Relaxed point defects in LaLiSe2 (P21/c)

Each is one defect in a periodic cell, named by the atoms that it adds and removes. Nearby atoms may have rearranged, and its site needn't be the most stable one. Unless it was free, the lattice is the bulk crystal's, which may come from another functional.

La in place of one Se atom (La13Li12Se23, charge +4, atomic moments summing to 0.3 μB), relaxed in r2SCAN:
48
Lattice="-1.2865 7.7004 7.0849 7.239 7.7004 -0.2758 -5.9525 7.7004 -6.809" pbc="T T T"
La -3.827 7.814 -5.426
Se 0.551 14.451 -5.331
La -1.118 12.037 -4.622
Li -0.301 8.826 -4.369
Li -0.087 16.547 -4.091
Se -3.495 5.657 -3.394
Se -2.722 9.593 -3.372
Se -3.654 13.41 -3.44
Li 1.452 14.214 -2.709
La 2.556 10.974 -2.183
Se -0.101 4.763 -1.966
Li -5.616 14.361 -1.904
Se -0.168 20.277 -1.909
Se -0.169 12.429 -1.811
La -4.716 11.005 -1.735
Se 0.751 8.59 -1.631
Se 0.753 16.352 -1.541
Li -1.212 2.694 -1.424
La -2.108 7.18 -1.296
La -1.912 14.842 -1.242
Li 0.956 6.435 -0.703
Li -0.907 18.137 -0.708
Li -0.728 10.314 -0.543
Se 3.151 5.622 -0.063
Se 2.995 13.368 -0.141
Se 4.335 9.815 0.098
Se -4.159 13.258 0.11
Se -3.034 9.584 0.299
Se -3.177 17.488 0.34
Li 0.721 12.598 0.726
Li 0.67 20.302 0.668
La 1.03 3.89 1.021
La 1.851 15.833 1.316
Se -0.615 6.368 1.37
La 2.086 8.201 1.454
Se -0.915 14.376 1.574
Se 0.174 10.424 2.005
Se 0.165 18.244 2.014
La 4.453 12.1 2.125
Li -1.624 8.587 2.294
La -2.576 11.882 2.298
Se 2.359 13.607 3.473
Se 3.545 17.101 3.513
Se 3.58 9.484 3.605
Li -0.03 14.258 3.852
La 1.354 11.027 4.77
La 4.052 14.939 5.7
Se -0.542 8.922 6.039

La in place of one Se atom (La13Li12Se23, charge -2, atomic moments summing to 0.3 μB), loosely relaxed in r2SCAN:
48
Lattice="-1.2865 7.7004 7.0849 7.239 7.7004 -0.2758 -5.9525 7.7004 -6.809" pbc="T T T"
La -4.002 8.104 -5.844
Se 0.496 14.486 -5.568
La -1.327 12.229 -4.753
Li -0.118 16.519 -4.187
Li 0.15 8.836 -3.784
Se -3.558 5.827 -3.537
Se -2.359 9.554 -3.495
Se -3.671 13.636 -3.51
Li 1.372 14.284 -3.02
Li 1.636 6.482 -2.359
La 2.577 11.134 -2.32
La -4.637 11.017 -2.119
Se -0.194 4.805 -1.999
Li -5.538 14.318 -2.011
Se -0.147 12.48 -1.925
Se 0.825 16.367 -1.691
Se 0.822 8.691 -1.513
Li -0.921 18.165 -1.466
La -1.974 7.196 -1.361
La -1.97 14.919 -1.267
Li -0.743 2.818 -0.544
Li -0.734 10.419 -0.55
Se 3.013 5.76 -0.218
Se 3.024 13.402 -0.245
Se 4.127 9.784 -0.139
Se -4.24 13.17 -0.017
Se -3.066 9.679 0.107
Li 0.637 20.301 0.498
Li 0.743 12.685 0.672
La -2.635 16.815 0.838
Li 0.946 5.013 1.092
La 1.885 15.885 1.189
La 1.916 8.237 1.288
Se -0.836 6.762 1.455
Se -0.817 14.448 1.645
Se 0.007 18.237 1.845
Se 0.078 2.881 1.913
La 4.645 12.082 1.937
Se 0.137 10.603 1.964
La -2.622 12.017 2.253
Li -1.439 8.784 2.842
Se 2.414 13.589 3.322
Se 3.542 9.592 3.445
Se 3.416 17.226 3.366
Se 5.832 12.632 4.731
La 1.363 10.974 4.999
Se -0.664 8.752 5.375
La 3.973 14.969 5.488

La in place of one Li atom (La13Li11Se24, charge +2), loosely relaxed in r2SCAN:
48
Lattice="-1.2865 7.7004 7.0849 7.239 7.7004 -0.2758 -5.9525 7.7004 -6.809" pbc="T T T"
La -3.989 8.134 -5.502
Se 0.544 14.417 -5.483
La -1.141 12.041 -4.772
Se -5.978 10.309 -4.574
Li -0.151 8.833 -4.243
Li -0.205 16.294 -4.019
Se -3.575 13.548 -3.574
Se -3.483 5.857 -3.482
Se -2.448 9.553 -3.34
Li 1.516 14.273 -2.69
La 2.551 11.076 -2.297
Se -0.125 4.881 -1.999
La -4.681 11.022 -1.924
Se -0.188 12.545 -1.927
Se -0.163 20.21 -1.943
Se 0.794 8.662 -1.619
Se 0.744 16.356 -1.52
Li -1.108 2.718 -1.402
La -2.011 7.287 -1.302
La -1.957 14.938 -1.227
Li -0.809 10.423 -0.757
Li -0.791 18.154 -0.603
Se 3.327 5.715 -0.277
Se 3.041 13.375 -0.233
Se 4.21 9.795 -0.113
Se -4.195 13.392 0.023
Se -3.069 9.729 0.21
Se -3.142 17.502 0.215
Li 0.718 12.702 0.575
Li 0.769 20.361 0.651
La 0.896 4.794 0.798
La 1.992 8.341 1.187
La 1.955 15.859 1.266
Se -0.941 6.791 1.599
Se -0.83 14.438 1.59
Se 0.173 10.612 1.901
Se 0.193 18.269 1.936
La 4.519 11.992 2.028
La -2.602 12.032 2.187
Li -1.337 8.869 2.972
Se 2.44 13.632 3.343
Se 3.545 17.263 3.446
Se 3.503 9.475 3.464
Li 0.11 14.331 4.076
Li 0.312 6.572 4.623
La 1.386 11.09 4.702
Se -0.461 8.79 5.525
La 4.139 14.947 5.512

La in place of one Li atom (La13Li11Se24, charge +1, atomic moments summing to 0.5 μB), loosely relaxed in r2SCAN:
48
Lattice="-1.2865 7.7004 7.0849 7.239 7.7004 -0.2758 -5.9525 7.7004 -6.809" pbc="T T T"
La -4.003 8.146 -5.487
Se 0.551 14.405 -5.478
La -1.159 12.043 -4.768
Se -5.987 10.304 -4.559
Li -0.149 8.841 -4.233
Li -0.225 16.289 -4.033
Se -3.473 5.862 -3.47
Se -3.562 13.496 -3.545
Se -2.446 9.548 -3.339
Li 1.546 14.274 -2.632
La 2.564 11.078 -2.284
Se -0.112 4.884 -2.014
La -4.687 11.024 -1.94
Se -0.18 12.549 -1.925
Se -0.16 20.209 -1.936
Se 0.785 8.669 -1.649
Se 0.729 16.352 -1.508
Li -1.1 2.72 -1.397
La -1.996 7.284 -1.295
La -1.98 14.939 -1.255
Li -0.803 10.429 -0.75
Li -0.802 18.154 -0.609
Se 3.356 5.731 -0.284
Se 3.036 13.379 -0.235
Se 4.222 9.792 -0.125
Se -4.208 13.398 0.03
Se -3.07 9.737 0.204
Se -3.153 17.515 0.216
Li 0.718 12.713 0.589
Li 0.764 20.359 0.645
La 0.918 4.788 0.786
La 1.943 8.234 1.174
La 1.969 15.864 1.267
Se -0.972 6.789 1.627
Se -0.836 14.458 1.581
Se 0.158 10.641 1.899
Se 0.192 18.273 1.936
La 4.546 11.972 2.022
La -2.589 12.037 2.19
Li -1.316 8.878 2.964
Se 2.442 13.647 3.334
Se 3.546 17.279 3.437
Se 3.487 9.453 3.463
Li 0.116 14.334 4.072
Li 0.297 6.572 4.596
La 1.403 11.098 4.681
Se -0.449 8.79 5.518
La 4.126 14.971 5.523
